Relaxed surfaces of TaW7 (R-3m)

Miller indices refer to the conventional cell with roughly a = 4.5 Å, c = 22.0 Å. A slab's termination, or an adsorbate's site, needn't be the most stable one. Unless it was free, the lattice is the bulk crystal's, which may come from another functional.

A (11-20) slab (4 Ta and 28 W atoms), relaxed in RPBE:
32
Lattice="7.8694 0 0 2.6231 7.4158 0 0 0 21.7151" pbc="T T F"
Ta 0 0 7.42
W 5.229 0.951 7.522
W 7.874 2.819 7.53
W 5.246 3.708 7.539
W 2.619 4.597 7.53
W 5.263 6.465 7.522
W 2.612 1.845 7.555
W 7.881 5.571 7.555
Ta 3.935 0 9.731
W 1.307 0.943 9.711
W 6.565 1.853 9.702
W 3.939 2.802 9.725
W 1.312 3.708 9.726
W 6.554 4.614 9.725
W 3.928 5.563 9.702
W 9.185 6.473 9.711
Ta 0 0 11.984
W 5.242 0.943 12.004
W 2.63 1.853 12.013
W 7.873 2.802 11.99
W 5.246 3.708 11.989
W 2.619 4.614 11.99
W 7.862 5.563 12.013
W 5.25 6.473 12.004
W 1.295 0.951 14.193
W 6.546 1.845 14.16
W 3.939 2.819 14.185
W 1.312 3.708 14.176
W 6.554 4.597 14.185
W 3.946 5.571 14.16
W 9.198 6.465 14.193
Ta 3.935 0 14.295

A (11-20) slab with CO added as an adsorbate (1 C, 1 O, 4 Ta and 28 W atoms), relaxed in RPBE with the first 16 atoms held:
34
Lattice="2.6231 7.4158 0 -7.8694 0 0 0 0 21.7151" pbc="T T F"
Ta 0 0 6.17
W -2.64 0.951 6.272
W -5.258 1.845 6.305
W 0.004 2.819 6.28
W -2.623 3.708 6.289
W -5.251 4.597 6.28
W 0.011 5.571 6.305
W -2.606 6.465 6.272
Ta -3.935 0 8.481
W -6.562 0.943 8.461
W -1.304 1.853 8.452
W -3.931 2.802 8.475
W 1.312 3.708 8.476
W -1.316 4.614 8.475
W -3.942 5.563 8.452
W 1.316 6.473 8.461
W -2.613 3.723 10.729
W -5.24 4.6 10.75
Ta 2.604 7.396 10.695
W -2.636 0.946 10.766
W -5.232 1.858 10.751
W 0.006 2.79 10.752
W -0.01 5.565 10.778
W -2.623 6.481 10.769
W -1.294 1.845 12.894
W -1.292 4.619 12.927
W -3.902 5.546 12.91
W 1.375 6.47 12.928
W -6.576 0.936 12.985
W -3.916 2.833 12.983
W -6.548 3.727 12.951
Ta -3.892 0.003 13.132
C -5.253 1.559 14.315
O -4.1 1.622 14.925

A (11-20) slab with CO added as an adsorbate (1 C, 1 O, 4 Ta and 28 W atoms), relaxed in RPBE with the first 16 atoms held:
34
Lattice="2.6231 7.4158 0 -7.8694 0 0 0 0 21.7151" pbc="T T F"
Ta 0 0 6.17
W -2.64 0.951 6.272
W -5.258 1.845 6.305
W 0.004 2.819 6.28
W -2.623 3.708 6.289
W -5.251 4.597 6.28
W 0.011 5.571 6.305
W -2.606 6.465 6.272
Ta -3.935 0 8.481
W -6.562 0.943 8.461
W -1.304 1.853 8.452
W -3.931 2.802 8.475
W 1.312 3.708 8.476
W -1.316 4.614 8.475
W -3.942 5.563 8.452
W 1.316 6.473 8.461
W -2.607 0.957 10.736
W 0.005 2.803 10.739
W -5.273 4.596 10.707
W -2.609 6.477 10.745
Ta -5.238 7.403 10.746
W -5.232 1.84 10.772
W -2.634 3.719 10.751
W -0.014 5.577 10.773
W -1.318 1.851 12.896
W -3.937 2.818 12.931
W 1.311 3.71 12.909
W -1.309 4.575 12.94
W 1.324 6.461 12.942
W -6.598 0.97 12.951
W -3.902 5.586 12.992
Ta -3.904 0.025 13.138
C -2.831 6.393 14.457
O -1.996 6.991 15.207

A (11-20) slab with CO added as an adsorbate (1 C, 1 O, 4 Ta and 28 W atoms), relaxed in RPBE with the first 16 atoms held:
34
Lattice="2.6231 7.4158 0 -7.8694 0 0 0 0 21.7151" pbc="T T F"
Ta 0 0 6.17
W -2.64 0.951 6.272
W -5.258 1.845 6.305
W 0.004 2.819 6.28
W -2.623 3.708 6.289
W -5.251 4.597 6.28
W 0.011 5.571 6.305
W -2.606 6.465 6.272
Ta -3.935 0 8.481
W -6.562 0.943 8.461
W -1.304 1.853 8.452
W -3.931 2.802 8.475
W 1.312 3.708 8.476
W -1.316 4.614 8.475
W -3.942 5.563 8.452
W 1.316 6.473 8.461
W -2.619 0.941 10.746
W -2.622 3.713 10.736
W -5.248 4.614 10.736
Ta 2.615 7.415 10.718
W -5.224 1.854 10.768
W 0.012 2.796 10.752
W -0.008 5.57 10.771
W -2.621 6.483 10.771
W -1.347 1.836 12.908
W -3.934 2.831 12.912
W 1.308 3.719 12.934
W -1.319 4.58 12.923
W -3.929 5.545 12.899
W 1.352 6.473 12.935
W -6.58 0.967 13.036
Ta -1.272 7.382 13.125
C -5.586 0.366 14.643
O -4.687 0.027 15.403

A (01-18) slab (4 Ta and 28 W atoms), relaxed in RPBE:
32
Lattice="4.5434 0 0 0 12.8486 0 0 0 21.7524" pbc="T T F"
Ta 2.272 9.643 7.449
W 0 4.776 7.523
W 0 7.98 7.528
W 2.272 0.017 7.584
W 0 1.618 7.566
W 2.272 3.197 7.554
W 2.272 6.398 7.565
W 0 11.304 7.573
W 2.272 1.589 9.738
W 0 3.199 9.735
W 2.272 4.792 9.724
Ta 0 6.417 9.738
W 2.272 8.045 9.736
W 0 9.635 9.708
W 2.272 11.246 9.75
W 0 12.842 9.754
W 0 1.578 12.016
Ta 2.272 3.206 12.015
W 0 4.832 12.029
W 2.272 6.424 12.017
W 0 8.034 12.015
W 2.272 9.631 11.998
W 0 11.226 12.003
W 2.272 12.837 12.045
W 2.272 1.643 14.224
W 0 3.225 14.188
W 2.272 4.848 14.229
W 0 6.426 14.198
W 2.272 8.006 14.187
W 0 9.606 14.169
W 2.272 11.168 14.179
Ta 0 12.829 14.303

A (01-18) slab with CO added as an adsorbate (1 C, 1 O, 8 Ta and 56 W atoms), relaxed in RPBE with the first 32 atoms held:
66
Lattice="9.0868 0 0 0 12.8486 0 0 0 21.7524" pbc="T T F"
Ta 2.272 9.643 6.199
Ta 6.815 9.643 6.199
W 2.272 0.017 6.334
W 6.815 0.017 6.334
W 0 1.618 6.316
W 4.543 1.618 6.316
W 2.272 3.197 6.304
W 6.815 3.197 6.304
W 0 4.776 6.273
W 4.543 4.776 6.273
W 2.272 6.398 6.315
W 6.815 6.398 6.315
W 0 7.98 6.278
W 4.543 7.98 6.278
W 0 11.304 6.323
W 4.543 11.304 6.323
W 2.272 1.589 8.488
W 6.815 1.589 8.488
W 0 3.199 8.485
W 4.543 3.199 8.485
W 2.272 4.792 8.474
W 6.815 4.792 8.474
Ta 0 6.417 8.488
Ta 4.543 6.417 8.488
W 2.272 8.045 8.486
W 6.815 8.045 8.486
W 0 9.635 8.458
W 4.543 9.635 8.458
W 2.272 11.246 8.5
W 6.815 11.246 8.5
W 0 12.842 8.504
W 4.543 12.842 8.504
Ta 2.275 3.226 10.749
W 2.273 9.592 10.699
W 6.82 9.639 10.746
W 0.007 1.578 10.791
W 4.527 1.574 10.778
Ta 6.806 3.2 10.765
W 4.547 4.837 10.78
W 9.077 4.833 10.782
W 2.272 6.419 10.766
W 6.814 6.425 10.766
W 4.557 8.032 10.766
W 9.077 8.032 10.768
W 0.013 11.224 10.771
W 4.535 11.221 10.769
W 2.268 12.838 10.776
W 6.819 12.838 10.822
W 4.53 3.215 12.943
W 9.051 3.258 12.925
W 4.559 6.427 12.939
W 9.075 6.441 12.938
W 2.274 8.025 12.901
W 4.572 9.61 12.91
W 9.072 9.62 12.917
W 6.827 11.198 12.944
W 6.789 1.646 12.986
W 2.293 1.684 13.029
W 2.272 4.853 12.963
W 6.809 4.858 12.985
W 6.81 8.009 12.95
W 2.264 11.127 12.962
Ta 4.502 12.836 13.116
Ta 0.017 0.011 13.178
C 2.186 12.687 14.231
O 1.367 0.705 14.861

A (01-18) slab with CO added as an adsorbate (1 C, 1 O, 8 Ta and 56 W atoms), relaxed in RPBE with the first 32 atoms held:
66
Lattice="9.0868 0 0 0 12.8486 0 0 0 21.7524" pbc="T T F"
Ta 2.272 9.643 6.199
Ta 6.815 9.643 6.199
W 2.272 0.017 6.334
W 6.815 0.017 6.334
W 0 1.618 6.316
W 4.543 1.618 6.316
W 2.272 3.197 6.304
W 6.815 3.197 6.304
W 0 4.776 6.273
W 4.543 4.776 6.273
W 2.272 6.398 6.315
W 6.815 6.398 6.315
W 0 7.98 6.278
W 4.543 7.98 6.278
W 0 11.304 6.323
W 4.543 11.304 6.323
W 2.272 1.589 8.488
W 6.815 1.589 8.488
W 0 3.199 8.485
W 4.543 3.199 8.485
W 2.272 4.792 8.474
W 6.815 4.792 8.474
Ta 0 6.417 8.488
Ta 4.543 6.417 8.488
W 2.272 8.045 8.486
W 6.815 8.045 8.486
W 0 9.635 8.458
W 4.543 9.635 8.458
W 2.272 11.246 8.5
W 6.815 11.246 8.5
W 0 12.842 8.504
W 4.543 12.842 8.504
W 2.276 9.629 10.749
W 6.811 9.629 10.749
W 0 11.202 10.736
W 4.543 11.229 10.746
W 0 1.571 10.758
W 4.543 1.576 10.765
Ta 2.26 3.207 10.782
Ta 6.826 3.207 10.782
W 4.543 4.827 10.781
W 0 4.862 10.754
W 2.278 6.424 10.767
W 6.809 6.424 10.767
W 0 8.035 10.771
W 4.543 8.032 10.767
W 2.26 12.837 10.809
W 6.826 12.837 10.809
W 4.543 3.208 12.942
W 0 6.409 12.922
W 2.282 8.001 12.94
W 6.804 8.001 12.94
W 0 9.613 12.898
W 4.543 9.608 12.914
W 2.278 11.169 12.924
W 6.807 11.168 12.923
W 2.296 1.65 12.984
W 6.79 1.65 12.984
W 0 3.213 13.034
W 2.287 4.863 12.991
W 6.799 4.863 12.99
W 4.543 6.429 12.953
Ta 4.543 12.838 13.059
Ta -0.001 12.789 13.153
C 9.084 1.828 14.464
O 9.083 0.804 15.219
